Relaxed structures from a DFT study of the midpoint of the slip by 1/3[1-100] on (0001) in a random hcp Ru0.833Mo0.167 alloy

They can include metastable forms and reference structures, such as a clean host or a free molecule. Learned potentials proposed many of the starting structures, and made any amorphous part.

The alloy (Mo12Ru60), relaxed in r2SCAN with the slip held at 50% of its length:
72
Lattice="8.1758 -4.7203 0 0 9.4406 0 0.6813 0.3934 13.0098" pbc="T T T"
Ru 4.094 0.795 1.05
Mo 4.123 5.522 1.027
Ru 5.468 -1.566 1.074
Ru 8.164 -1.576 1.099
Ru 1.38 0.788 1.092
Ru 6.798 0.771 1.064
Ru 2.723 3.141 1.107
Ru 8.14 3.137 1.086
Ru 5.444 3.163 1.067
Ru 1.337 5.498 1.108
Ru 6.826 5.506 1.064
Mo 2.675 7.887 1.108
Ru 8.18 -3.143 3.241
Mo 4.107 -0.818 3.197
Ru 6.829 -0.783 3.204
Ru 2.717 1.571 3.235
Mo 5.478 1.6 3.235
Ru 8.191 1.586 3.214
Ru 1.363 3.931 3.22
Ru 4.07 3.933 3.229
Ru 6.809 3.936 3.206
Ru 2.729 6.275 3.248
Ru 5.462 6.275 3.213
Ru 1.317 8.677 3.232
Mo 2.681 7.867 5.344
Mo 5.488 -1.582 5.443
Ru 8.172 -1.568 5.374
Ru 1.367 0.8 5.408
Ru 4.077 0.815 5.386
Ru 6.814 0.791 5.397
Ru 8.169 3.134 5.405
Ru 2.721 3.15 5.404
Ru 5.451 3.156 5.393
Ru 1.337 5.495 5.41
Ru 4.092 5.51 5.354
Ru 6.814 5.484 5.395
Ru 8.172 -3.152 7.522
Ru 4.089 -0.784 7.547
Ru 6.83 -0.781 7.532
Ru 2.709 1.572 7.549
Ru 5.446 1.577 7.515
Ru 8.174 1.586 7.54
Ru 1.366 3.922 7.545
Mo 4.109 3.908 7.502
Ru 6.842 3.935 7.534
Ru 5.453 6.294 7.531
Ru 1.38 8.655 7.55
Mo 2.699 6.276 7.608
Ru 5.492 -1.556 9.627
Ru 8.186 -1.61 9.611
Ru 4.102 0.825 9.626
Ru 6.777 0.781 9.629
Ru 5.476 3.127 9.634
Ru 6.798 5.484 9.614
Mo 1.28 0.745 9.715
Ru 8.213 3.144 9.678
Ru 1.321 5.506 9.677
Ru 4.084 5.506 9.698
Ru 2.768 7.862 9.685
Mo 2.744 3.209 9.766
Ru 6.176 -2.791 11.937
Mo 4.735 -0.393 11.868
Mo 7.591 -0.381 11.883
Ru 4.777 4.301 11.948
Ru 7.455 4.356 11.947
Ru 2.067 -0.395 12.008
Ru 3.378 1.948 11.971
Ru 0.692 1.989 12.02
Ru 6.131 1.986 11.983
Ru 2.016 4.356 12.046
Ru 0.699 6.703 11.997
Ru 3.374 6.663 11.966

The alloy (Mo12Ru60), relaxed in r2SCAN with the slip held at 50% of its length:
72
Lattice="8.1748 -4.7197 0 0 9.4394 0 -0.6812 -0.3933 13.0031" pbc="T T T"
Mo 4.697 -1.969 1.242
Mo 7.528 -2.003 1.243
Ru 0.732 0.381 1.237
Ru 2.051 2.761 1.25
Ru 6.177 5.071 1.25
Ru 2.07 7.461 1.221
Ru 3.404 0.442 1.3
Ru 6.063 0.421 1.268
Ru 4.782 2.716 1.301
Ru 7.441 2.736 1.256
Ru 0.694 5.144 1.254
Ru 3.395 5.123 1.269
Mo 7.49 1.122 3.339
Mo 0.695 8.261 3.307
Ru 7.489 -3.545 3.353
Ru 3.416 -1.164 3.376
Ru 6.113 -1.194 3.386
Ru 2.027 1.179 3.393
Ru 4.751 1.183 3.399
Ru 0.704 3.545 3.397
Ru 3.397 3.543 3.385
Ru 6.125 3.548 3.383
Ru 2.051 5.913 3.372
Ru 4.785 5.891 3.374
Ru 4.759 -1.984 5.507
Mo 7.512 -1.923 5.464
Ru 3.42 0.376 5.54
Ru 6.14 0.397 5.547
Ru 7.482 2.745 5.52
Ru 2.058 2.754 5.533
Ru 4.784 2.782 5.495
Ru 0.701 5.136 5.532
Ru 3.403 5.116 5.498
Ru 6.126 5.103 5.535
Ru 2.047 7.482 5.526
Mo 0.694 0.377 5.567
Mo 4.741 1.237 7.638
Ru 7.48 -3.526 7.689
Ru 3.395 -1.181 7.664
Ru 2.027 1.196 7.685
Ru 7.521 1.175 7.674
Ru 0.688 3.542 7.685
Ru 3.404 3.54 7.675
Ru 6.136 3.55 7.703
Ru 2.041 5.914 7.706
Ru 4.775 5.885 7.688
Ru 0.686 8.242 7.695
Mo 6.103 -1.201 7.761
Ru 4.754 -1.98 9.847
Ru 7.498 -1.98 9.845
Ru 0.668 0.382 9.813
Ru 6.132 0.402 9.843
Ru 4.765 2.778 9.842
Ru 7.487 2.751 9.801
Ru 0.684 5.103 9.825
Ru 3.391 5.119 9.809
Ru 6.119 5.116 9.834
Ru 2.037 7.462 9.833
Mo 3.447 0.35 9.907
Mo 2.055 2.767 9.88
Ru 7.49 -3.593 11.923
Ru 7.522 1.181 11.948
Ru 6.169 3.524 11.91
Ru 2.049 5.869 11.929
Ru 0.659 8.273 11.918
Ru 3.351 -1.155 11.99
Mo 6.149 -1.093 11.963
Ru 2.007 1.147 11.967
Ru 4.757 1.24 11.95
Ru 0.676 3.546 11.987
Ru 3.44 3.554 11.97
Mo 4.787 5.843 11.979

The alloy (Mo12Ru60), relaxed in r2SCAN with the slip held at 50% of its length:
72
Lattice="8.1748 -4.7197 0 0 9.4394 0 0 -0.7866 13.0218" pbc="T T T"
Ru 6.806 -3.906 1.047
Ru 2.771 -1.598 1.037
Ru 6.792 0.725 1.03
Ru 4.113 0.836 1.04
Ru 1.357 0.752 1.085
Ru 2.719 3.142 1.058
Ru 8.107 3.132 1.06
Ru 5.496 3.15 1.097
Ru 1.383 5.542 1.081
Ru 4.061 5.507 1.074
Mo 0.076 3.09 1.223
Mo 5.351 -1.526 1.275
Mo 1.388 7.885 3.242
Ru 8.165 -3.96 3.385
Ru 6.8 -1.546 3.436
Ru 2.724 0.745 3.394
Mo 8.163 0.744 3.353
Ru 5.408 0.788 3.407
Ru 1.414 3.155 3.423
Ru 4.099 3.174 3.396
Ru 6.797 3.153 3.407
Ru 2.74 5.505 3.431
Ru 5.45 5.498 3.389
Ru 4.069 -1.576 3.469
Ru 5.456 -2.389 5.545
Mo 1.382 -0.012 5.54
Ru 4.093 -0.006 5.529
Ru 6.836 0.013 5.535
Mo 0.018 2.388 5.46
Ru 2.75 2.351 5.525
Ru 5.469 2.376 5.494
Ru 8.167 2.367 5.529
Ru 4.09 4.728 5.525
Ru 6.803 4.708 5.511
Ru 1.363 4.75 5.521
Ru 2.699 7.087 5.525
Ru 4.064 -1.58 7.637
Mo 5.415 0.841 7.621
Ru 4.098 3.145 7.627
Ru 1.371 3.151 7.643
Ru 8.154 -3.924 7.665
Mo 6.796 -1.581 7.745
Ru 2.707 0.804 7.689
Ru 6.824 3.147 7.67
Ru 0.033 5.511 7.665
Ru 2.715 5.521 7.676
Ru 5.461 5.48 7.662
Ru 1.36 7.859 7.672
Ru 5.43 -2.374 9.823
Ru 1.342 -0.011 9.828
Ru 6.808 0.017 9.833
Ru 0.022 2.342 9.83
Ru 5.456 2.385 9.844
Ru 1.366 4.71 9.83
Ru 4.079 4.727 9.812
Ru 6.811 4.698 9.832
Ru 2.72 7.069 9.826
Mo 4.11 -0.053 9.878
Mo 2.732 2.396 9.855
Ru 8.16 2.365 9.857
Mo 6.826 -1.557 11.913
Ru 4.093 -1.561 11.994
Ru 0 0.782 11.961
Ru 2.694 0.795 11.978
Ru 5.441 0.81 11.975
Ru 4.093 3.146 11.992
Ru 6.815 3.144 11.99
Ru 1.346 3.157 12.006
Ru 0.015 5.498 11.988
Ru 2.737 5.512 11.971
Mo 5.455 5.465 11.965
Ru 1.368 7.865 11.966

The alloy (Mo12Ru60), relaxed in r2SCAN with the slip held at 50% of its length:
72
Lattice="8.1748 -4.7197 0 0 9.4394 0 0.6812 -0.3933 13.0177" pbc="T T T"
Ru 1.366 0.775 1.088
Ru 4.094 0.789 1.091
Ru 6.805 0.773 1.104
Ru 2.739 3.137 1.08
Ru 5.461 3.149 1.12
Ru 8.172 3.141 1.104
Ru 1.365 5.529 1.1
Ru 4.064 5.508 1.122
Ru 6.806 5.505 1.102
Ru 2.73 7.859 1.097
Mo 5.406 -1.582 1.221
Mo 8.199 -1.578 1.185
Ru 8.177 -3.202 3.231
Ru 5.433 1.549 3.223
Ru 2.717 1.588 3.198
Ru 4.103 3.925 3.233
Ru 6.836 3.949 3.221
Ru 1.438 3.97 3.203
Ru 2.708 6.284 3.218
Ru 5.447 6.269 3.24
Mo 1.358 8.654 3.2
Ru 6.804 -0.779 3.283
Ru 4.08 -0.725 3.254
Mo 8.115 1.522 3.263
Mo 0.671 2.809 5.371
Ru 3.381 -1.947 5.539
Mo 2.097 0.371 5.532
Ru 3.399 2.769 5.547
Ru 6.126 2.803 5.498
Ru 6.113 -1.983 5.552
Ru 7.549 0.349 5.619
Ru 4.802 0.391 5.553
Ru 4.778 5.114 5.565
Ru 7.49 5.08 5.562
Ru 2.069 5.151 5.556
Ru 0.65 7.453 5.572
Ru 4.75 -1.173 7.644
Mo 6.102 1.226 7.609
Ru 2.036 3.54 7.638
Mo 7.48 -1.197 7.727
Ru 0.658 1.197 7.661
Ru 3.379 1.195 7.653
Ru 4.77 3.535 7.652
Ru 7.496 3.539 7.655
Ru 0.723 5.899 7.682
Ru 3.409 5.912 7.667
Ru 6.153 5.882 7.662
Ru 2.04 8.259 7.679
Ru 6.114 -1.983 9.816
Ru 2.018 0.386 9.789
Ru 7.486 0.418 9.806
Ru 0.704 2.736 9.829
Mo 3.418 2.789 9.814
Ru 6.135 2.773 9.821
Ru 2.051 5.1 9.803
Ru 4.76 5.12 9.776
Ru 7.498 5.087 9.809
Ru 0.671 7.475 9.822
Ru 3.395 7.466 9.796
Mo 4.788 0.344 9.868
Mo 7.508 -1.139 11.862
Ru 2.058 -1.168 11.983
Ru 4.759 -1.183 11.999
Ru 0.676 1.177 11.975
Ru 3.389 1.173 11.955
Ru 6.119 1.2 11.986
Ru 7.491 3.526 11.989
Ru 2.045 3.555 11.993
Ru 4.78 3.55 12.01
Mo 6.134 5.848 11.96
Ru 0.698 5.887 12.001
Ru 3.4 5.91 11.961

The alloy (Mo12Ru60), relaxed in r2SCAN with the slip held at 50% of its length:
72
Lattice="8.1748 -4.7197 0 0 9.4394 0 -0.6812 0.3933 13.0105" pbc="T T T"
Ru 1.363 0.781 1.106
Ru 4.097 0.802 1.101
Ru 6.807 0.787 1.089
Ru 2.726 3.134 1.076
Ru 5.465 3.149 1.139
Ru 1.368 5.532 1.106
Ru 4.067 5.504 1.127
Ru 6.825 5.491 1.105
Ru -0.011 7.86 1.078
Ru 2.722 7.851 1.103
Mo 5.405 -1.581 1.183
Mo 0.025 3.132 1.171
Mo 1.365 -0.783 3.238
Ru 4.083 -0.769 3.24
Ru 5.446 1.583 3.236
Ru 4.084 3.928 3.239
Ru 6.811 3.948 3.244
Ru 2.736 6.292 3.248
Ru 6.799 -0.77 3.26
Ru 0.006 1.572 3.283
Ru 2.704 1.555 3.258
Ru 1.385 3.927 3.26
Mo -0.005 6.244 3.305
Ru 5.452 6.276 3.25
Ru 2.721 -1.548 5.345
Ru 4.084 0.745 5.326
Ru 5.469 3.214 5.323
Ru 5.417 -1.595 5.359
Mo 0.02 3.202 5.371
Ru 2.737 3.15 5.376
Ru 1.393 5.533 5.357
Ru 4.1 5.487 5.365
Ru 6.777 5.466 5.354
Ru -0.029 7.869 5.381
Mo 1.439 0.754 5.548
Ru 6.822 0.801 5.48
Mo 4.715 2.064 7.504
Ru 7.48 -2.752 7.62
Ru 3.393 -0.428 7.653
Mo 6.101 -0.43 7.677
Ru 7.535 2.009 7.738
Ru 3.407 4.315 7.693
Ru 6.168 4.318 7.709
Ru 0.684 4.359 7.673
Ru 4.774 6.633 7.701
Ru 2.017 6.718 7.687
Ru 0.677 8.999 7.748
Ru 2.046 2.009 7.751
Ru 6.145 -3.541 9.793
Ru 4.763 -1.195 9.796
Ru 7.504 -1.203 9.814
Mo 3.455 1.135 9.811
Ru 0.656 1.175 9.817
Ru 6.114 1.191 9.776
Ru 4.772 3.544 9.81
Ru 7.479 3.539 9.841
Mo 2.043 3.569 9.804
Ru 0.676 5.893 9.811
Ru 3.387 5.908 9.787
Ru 2.042 8.256 9.819
Mo 6.155 -0.351 11.85
Ru 7.489 -2.755 11.939
Ru 2.035 1.954 11.948
Mo 4.767 6.636 11.924
Ru 2.039 6.693 11.927
Ru 0.697 -0.38 11.951
Ru 3.395 -0.384 11.968
Ru 4.757 1.988 11.952
Ru 7.501 1.95 11.984
Ru 0.683 4.338 11.975
Ru 3.421 4.329 11.962
Ru 6.118 4.32 11.957

The alloy (Mo12Ru60), relaxed in r2SCAN with the slip held at 50% of its length:
72
Lattice="8.1748 -4.7197 0 0 9.4394 0 0 0.7866 13.0125" pbc="T T T"
Ru 2.733 3.135 1.05
Ru 1.365 0.785 1.083
Ru 4.097 0.801 1.077
Ru 6.809 0.777 1.056
Ru 8.161 3.142 1.064
Ru 5.464 3.155 1.093
Ru 1.373 5.529 1.076
Ru 4.07 5.501 1.087
Ru 6.809 5.49 1.085
Ru 2.725 7.852 1.067
Mo 5.394 -1.589 1.183
Mo 0.034 3.144 1.163
Ru 6.79 -0.775 3.249
Mo 8.167 1.53 3.237
Ru 2.715 1.56 3.246
Mo 1.378 8.654 3.206
Ru 8.169 -3.165 3.251
Ru 4.086 -0.756 3.267
Ru 5.434 1.582 3.253
Ru 1.395 3.936 3.252
Ru 4.085 3.927 3.257
Ru 6.806 3.95 3.263
Ru 2.737 6.296 3.266
Ru 5.455 6.264 3.26
Ru 5.448 -1.588 5.41
Ru 4.099 0.777 5.404
Ru 6.813 0.794 5.422
Ru 2.749 3.137 5.394
Ru 8.159 3.148 5.409
Mo 0.016 3.19 5.35
Ru 5.466 3.17 5.359
Ru 1.37 5.531 5.393
Ru 4.082 5.501 5.398
Ru 6.804 5.499 5.413
Ru 2.731 7.876 5.394
Mo 1.389 0.766 5.482
Ru 8.143 -3.09 7.519
Ru 4.054 -0.774 7.513
Mo 5.438 1.61 7.479
Ru 1.364 3.939 7.457
Ru 4.107 3.912 7.506
Ru 6.822 3.947 7.537
Ru 0.054 6.291 7.485
Ru 2.716 6.308 7.515
Ru 5.448 6.288 7.507
Ru 1.364 8.608 7.543
Mo 6.797 -0.843 7.644
Ru 2.689 1.617 7.554
Ru 6.827 -3.193 9.831
Ru 5.4 -0.751 9.832
Ru 1.325 1.531 9.841
Ru 6.842 1.585 9.771
Ru 0.026 3.887 9.848
Ru 5.483 3.93 9.839
Mo 2.7 4.017 9.762
Ru 1.377 6.264 9.831
Ru 4.088 6.285 9.805
Ru 2.735 -0.792 9.85
Mo 4.083 1.554 9.852
Ru 8.151 3.954 9.861
Mo 6.819 0.049 11.833
Mo 5.452 -2.392 11.912
Ru 8.165 -2.364 11.944
Ru 2.717 2.356 11.939
Ru 4.091 4.717 11.947
Ru 2.733 7.082 11.933
Ru 1.372 0.003 11.955
Ru 4.092 0.009 11.99
Ru 5.442 2.379 11.952
Ru 1.363 4.716 11.969
Ru 6.801 4.712 11.966
Ru 0.01 7.069 11.956

The alloy (Mo12Ru60), relaxed in r2SCAN with the slip held at 50% of its length:
72
Lattice="8.1748 -4.7197 0 0 9.4394 0 0.6812 0.3933 13.0205" pbc="T T T"
Mo 8.189 -1.586 1.093
Ru 1.364 0.785 1.073
Ru 4.111 0.806 1.101
Ru 6.806 0.779 1.051
Ru 2.737 3.136 1.08
Ru 8.17 3.147 1.084
Ru 5.454 3.151 1.072
Ru 1.369 5.536 1.086
Ru 4.067 5.498 1.089
Ru 6.807 5.499 1.067
Ru 2.727 7.848 1.066
Mo 5.408 -1.596 1.156
Ru 8.171 -3.163 3.228
Ru 4.086 -0.76 3.239
Ru 6.788 -0.78 3.249
Mo 8.159 1.524 3.206
Ru 2.715 1.567 3.22
Ru 5.439 1.584 3.234
Ru 1.389 3.936 3.224
Ru 4.087 3.934 3.222
Ru 6.804 3.949 3.227
Ru 2.742 6.297 3.245
Ru 5.455 6.265 3.221
Mo 1.382 8.651 3.177
Mo 8.197 -1.534 5.316
Ru 5.438 -1.591 5.39
Mo 1.388 0.775 5.448
Ru 4.104 0.777 5.392
Ru 6.819 0.798 5.42
Ru 2.743 3.144 5.399
Ru 8.162 3.141 5.411
Ru 5.465 3.169 5.358
Ru 1.371 5.531 5.397
Ru 4.082 5.506 5.409
Ru 6.801 5.492 5.407
Ru 2.732 7.872 5.41
Ru 8.153 -3.145 7.529
Ru 4.079 -0.776 7.538
Mo 5.404 1.621 7.5
Ru 8.213 1.581 7.532
Ru 1.371 3.94 7.522
Ru 4.086 3.937 7.535
Ru 6.824 3.932 7.535
Ru 5.455 6.282 7.527
Ru 1.361 8.645 7.547
Mo 6.783 -0.814 7.603
Ru 2.721 1.605 7.563
Ru 2.722 6.285 7.555
Ru 8.21 -1.607 9.63
Ru 1.359 0.79 9.64
Ru 6.779 0.841 9.598
Ru 5.454 3.151 9.638
Ru 2.72 7.83 9.636
Ru 5.422 -1.552 9.683
Mo 2.735 3.206 9.725
Ru 8.159 3.176 9.673
Ru 1.377 5.476 9.664
Ru 4.081 5.539 9.652
Ru 6.835 5.458 9.655
Mo 4.08 0.683 9.82
Mo 7.528 -0.302 11.746
Mo 6.146 -2.827 11.907
Ru 2.054 -0.373 11.977
Ru 0.671 1.953 11.973
Ru 3.38 1.955 12.008
Ru 6.089 1.977 11.969
Ru 2.032 4.35 12.04
Ru 4.774 4.338 11.98
Ru 7.479 4.301 11.998
Ru 0.69 6.661 11.994
Ru 3.402 6.702 11.965
Ru 4.813 -0.398 12.071
